Relaxed structures: Pm-3m TiRu(100) on P4/mmm CoPt(001)

4 cells of TiRu(100) on 5 of CoPt(001), with [001] along [120]; the film is strained by −2.5% and −2.5% in the plane and +1.0% along its normal. The learned potential PET-MAD placed the film on the substrate, for up to three pairs of terminations. DFT then relaxed up to 6 Å on each side of the interface, with the rest of the substrate held and the rest of the film rigid, and the same atoms of each slab alone.

The interface (20 Co, 20 Pt, 16 Ru and 16 Ti atoms), relaxed in r2SCAN+rVV10:
72
Lattice="2.6719 5.3438 0 -5.3438 2.6719 0 0 0 40.32" pbc="T T F"
Co 0 0 7.293
Co -2.672 2.672 7.293
Co 0 2.672 7.293
Co -2.672 5.344 7.293
Co 0 5.344 7.293
Pt -1.336 1.336 9.149
Pt -4.008 4.008 9.149
Pt -1.336 4.008 9.149
Pt 1.336 4.008 9.149
Pt -1.336 6.68 9.149
Co 0 0 11.004
Co -2.672 2.672 11.004
Co 0 2.672 11.004
Co -2.672 5.344 11.004
Co 0 5.344 11.004
Pt -1.336 1.336 12.86
Pt -4.008 4.008 12.86
Pt -1.336 4.008 12.86
Pt 1.336 4.008 12.86
Pt -1.336 6.68 12.86
Co 0 0 14.716
Co -2.672 2.672 14.716
Co 0 2.672 14.716
Co -2.672 5.344 14.716
Co 0 5.344 14.716
Pt -1.336 1.336 16.507
Pt -4.003 4.002 16.581
Pt -1.33 4.013 16.581
Pt 1.33 4.003 16.581
Pt -1.341 6.686 16.581
Co -0.095 0.076 18.426
Co -2.577 2.596 18.426
Co -0.076 2.577 18.426
Co -2.672 5.344 18.407
Co 0.076 5.439 18.426
Pt -3.981 3.981 20.176
Pt -1.308 4.035 20.176
Pt 1.308 3.981 20.176
Pt -1.363 6.708 20.176
Pt -1.336 1.336 20.7
Ti 0.577 2.395 22.316
Ti -2.395 3.251 22.316
Ti -0.577 5.622 22.316
Ti -2.949 7.438 22.316
Ru -1.336 1.336 23.884
Ru -2.672 5.344 23.948
Ru -4.008 2.672 24.028
Ru 0 4.008 24.028
Ti 0.654 2.037 25.524
Ti -2.036 3.327 25.524
Ti 2.037 4.69 25.524
Ti -0.654 5.98 25.524
Ru -1.336 1.336 27.057
Ru -4.008 2.672 27.082
Ru 0 4.008 27.082
Ru -2.672 5.344 27.069
Ti 0.668 2.005 28.649
Ti -2.004 3.341 28.649
Ti 2.004 4.676 28.649
Ti -0.668 6.012 28.649
Ru -1.335 1.335 30.133
Ru -4.007 2.671 30.133
Ru 0.001 4.007 30.133
Ru -2.671 5.343 30.133
Ti 0.669 2.002 31.778
Ti -2.003 3.338 31.778
Ti 2.005 4.674 31.778
Ti -0.667 6.01 31.778
Ru -1.336 1.334 33.057
Ru -4.008 2.67 33.057
Ru 0 4.006 33.057
Ru -2.672 5.342 33.057

The strained slab of Pm-3m TiRu(100) alone (16 Ru and 16 Ti atoms), relaxed in r2SCAN+rVV10:
32
Lattice="2.6719 5.3438 0 -5.3438 2.6719 0 0 0 24" pbc="T T F"
Ti 0.669 2.009 6.719
Ti -2.003 3.345 6.719
Ti 2.004 4.681 6.719
Ti -0.668 6.017 6.719
Ru -1.336 1.34 8.152
Ru -4.008 2.676 8.152
Ru 0 4.012 8.152
Ru -2.672 5.348 8.152
Ti 0.668 2.008 9.778
Ti -2.004 3.344 9.778
Ti 2.004 4.68 9.778
Ti -0.668 6.016 9.778
Ru -1.336 1.34 11.287
Ru -4.008 2.676 11.287
Ru 0 4.012 11.287
Ru -2.672 5.348 11.287
Ti 0.668 2.008 12.875
Ti -2.004 3.344 12.875
Ti 2.004 4.68 12.875
Ti -0.668 6.016 12.875
Ru -1.335 1.339 14.358
Ru -4.007 2.675 14.358
Ru 0.001 4.01 14.358
Ru -2.671 5.346 14.358
Ti 0.669 2.005 16.004
Ti -2.003 3.341 16.004
Ti 2.005 4.677 16.004
Ti -0.667 6.013 16.004
Ru -1.336 1.338 17.283
Ru -4.008 2.674 17.283
Ru 0 4.01 17.283
Ru -2.672 5.346 17.283

The interface (20 Co, 20 Pt, 16 Ru and 16 Ti atoms), relaxed in r2SCAN+rVV10:
72
Lattice="2.6719 5.3438 0 -5.3438 2.6719 0 0 0 40.32" pbc="T T F"
Pt -1.336 1.336 7.409
Pt -4.008 4.008 7.409
Pt -1.336 4.008 7.409
Pt 1.336 4.008 7.409
Pt -1.336 6.68 7.409
Co 0 0 9.264
Co -2.672 2.672 9.264
Co 0 2.672 9.264
Co -2.672 5.344 9.264
Co 0 5.344 9.264
Pt -1.336 1.336 11.12
Pt -4.008 4.008 11.12
Pt -1.336 4.008 11.12
Pt 1.336 4.008 11.12
Pt -1.336 6.68 11.12
Co 0 0 12.976
Co -2.672 2.672 12.976
Co 0 2.672 12.976
Co -2.672 5.344 12.976
Co 0 5.344 12.976
Pt -1.336 1.336 14.831
Pt -4.008 4.008 14.831
Pt -1.336 4.008 14.831
Pt 1.336 4.008 14.831
Pt -1.336 6.68 14.831
Co -5.324 2.672 16.674
Co -2.69 2.671 16.674
Co 0 2.69 16.674
Co -2.671 5.343 16.672
Co 0.001 5.324 16.674
Pt -1.335 1.335 18.507
Pt -3.993 4.026 18.522
Pt -1.353 4.02 18.523
Pt 1.357 3.993 18.522
Pt -1.348 6.66 18.523
Co -2.745 2.577 20.315
Co -0.09 2.744 20.314
Co -5.268 2.765 20.313
Co 0.097 5.268 20.314
Co -2.667 5.342 20.562
Ti 0.76 1.671 22.293
Ti -1.668 3.421 22.294
Ti 1.681 4.588 22.294
Ti -0.746 6.337 22.294
Ru -2.664 5.34 23.844
Ru -1.328 1.332 23.913
Ru -4 2.669 23.972
Ru 0.007 4.004 23.972
Ti 0.688 1.973 25.468
Ti -1.969 3.348 25.468
Ti 1.985 4.66 25.468
Ti -0.671 6.035 25.468
Ru -1.328 1.332 27.01
Ru -4 2.668 27.021
Ru 0.008 4.004 27.021
Ru -2.664 5.34 27
Ti 0.676 2 28.588
Ti -1.996 3.336 28.588
Ti 2.012 4.672 28.588
Ti -0.66 6.008 28.588
Ru -1.327 1.331 30.072
Ru -3.999 2.667 30.072
Ru 0.009 4.003 30.072
Ru -2.663 5.339 30.072
Ti 0.677 1.997 31.717
Ti -1.995 3.333 31.717
Ti 2.013 4.669 31.717
Ti -0.659 6.005 31.717
Ru -1.328 1.33 32.996
Ru -4 2.666 32.996
Ru 0.008 4.002 32.996
Ru -2.664 5.338 32.996

The interface (20 Co, 20 Pt, 16 Ru and 16 Ti atoms), relaxed in r2SCAN+rVV10:
72
Lattice="2.6719 5.3438 0 -5.3438 2.6719 0 0 0 40.32" pbc="T T F"
Pt -1.336 1.336 7.328
Pt -4.008 4.008 7.328
Pt -1.336 4.008 7.328
Pt 1.336 4.008 7.328
Pt -1.336 6.68 7.328
Co 0 0 9.184
Co -2.672 2.672 9.184
Co 0 2.672 9.184
Co -2.672 5.344 9.184
Co 0 5.344 9.184
Pt -1.336 1.336 11.04
Pt -4.008 4.008 11.04
Pt -1.336 4.008 11.04
Pt 1.336 4.008 11.04
Pt -1.336 6.68 11.04
Co 0 0 12.895
Co -2.672 2.672 12.895
Co 0 2.672 12.895
Co -2.672 5.344 12.895
Co 0 5.344 12.895
Pt -1.336 1.336 14.751
Pt -4.008 4.008 14.751
Pt -1.336 4.008 14.751
Pt 1.336 4.008 14.751
Pt -1.336 6.68 14.751
Co -0.001 0 16.595
Co -2.685 2.653 16.605
Co 0.019 2.658 16.605
Co -2.691 5.357 16.605
Co 0.013 5.363 16.605
Pt -1.336 4.008 18.416
Pt -1.309 1.332 18.46
Pt -4.013 3.979 18.458
Pt 1.34 4.036 18.46
Pt -1.365 6.685 18.458
Co -2.502 2.566 20.281
Co 0.11 2.842 20.283
Co -2.778 5.17 20.276
Co -0.174 5.455 20.279
Co 2.663 5.345 20.485
Ru -0.776 1.947 22.315
Ru -3.421 3.431 22.313
Ru 0.709 4.593 22.319
Ru -1.938 6.077 22.317
Ti 1.315 2.675 23.709
Ti -1.357 4.011 23.698
Ti 2.65 5.348 23.73
Ti -0.022 6.684 23.709
Ru -0.691 2.009 25.341
Ru -3.362 3.345 25.34
Ru 0.645 4.679 25.341
Ru -2.025 6.015 25.341
Ti 1.313 2.676 26.839
Ti -1.359 4.012 26.834
Ti 2.649 5.348 26.842
Ti -0.023 6.684 26.839
Ru -0.691 2.008 28.418
Ru -3.363 3.344 28.418
Ru 0.645 4.68 28.418
Ru -2.027 6.016 28.418
Ti 1.313 2.678 29.954
Ti -1.358 4.014 29.954
Ti 2.649 5.35 29.954
Ti -0.023 6.686 29.954
Ru -0.691 2.006 31.536
Ru -3.363 3.342 31.536
Ru 0.645 4.678 31.536
Ru -2.027 6.013 31.536
Ti 1.315 2.681 33.018
Ti -1.357 4.017 33.018
Ti 2.651 5.353 33.018
Ti -0.021 6.689 33.018

The strained slab of Pm-3m TiRu(100) alone (16 Ru and 16 Ti atoms), relaxed in r2SCAN+rVV10:
32
Lattice="2.6719 5.3438 0 -5.3438 2.6719 0 0 0 24" pbc="T T F"
Ru -0.692 2.01 6.673
Ru -3.364 3.346 6.673
Ru 0.644 4.682 6.673
Ru -2.028 6.018 6.673
Ti 1.312 2.678 7.985
Ti -1.36 4.014 7.985
Ti 2.648 5.35 7.985
Ti -0.024 6.686 7.985
Ru -0.692 2.01 9.622
Ru -3.364 3.346 9.622
Ru 0.644 4.682 9.622
Ru -2.028 6.018 9.622
Ti 1.312 2.678 11.11
Ti -1.36 4.014 11.11
Ti 2.648 5.35 11.11
Ti -0.024 6.686 11.11
Ru -0.692 2.01 12.687
Ru -3.364 3.346 12.687
Ru 0.644 4.682 12.687
Ru -2.028 6.018 12.687
Ti 1.312 2.68 14.223
Ti -1.36 4.016 14.223
Ti 2.648 5.352 14.223
Ti -0.024 6.688 14.223
Ru -0.692 2.007 15.805
Ru -3.364 3.343 15.805
Ru 0.644 4.679 15.805
Ru -2.028 6.015 15.805
Ti -0.023 0.011 17.287
Ti -2.695 1.347 17.287
Ti 1.313 2.683 17.287
Ti -1.359 4.019 17.287
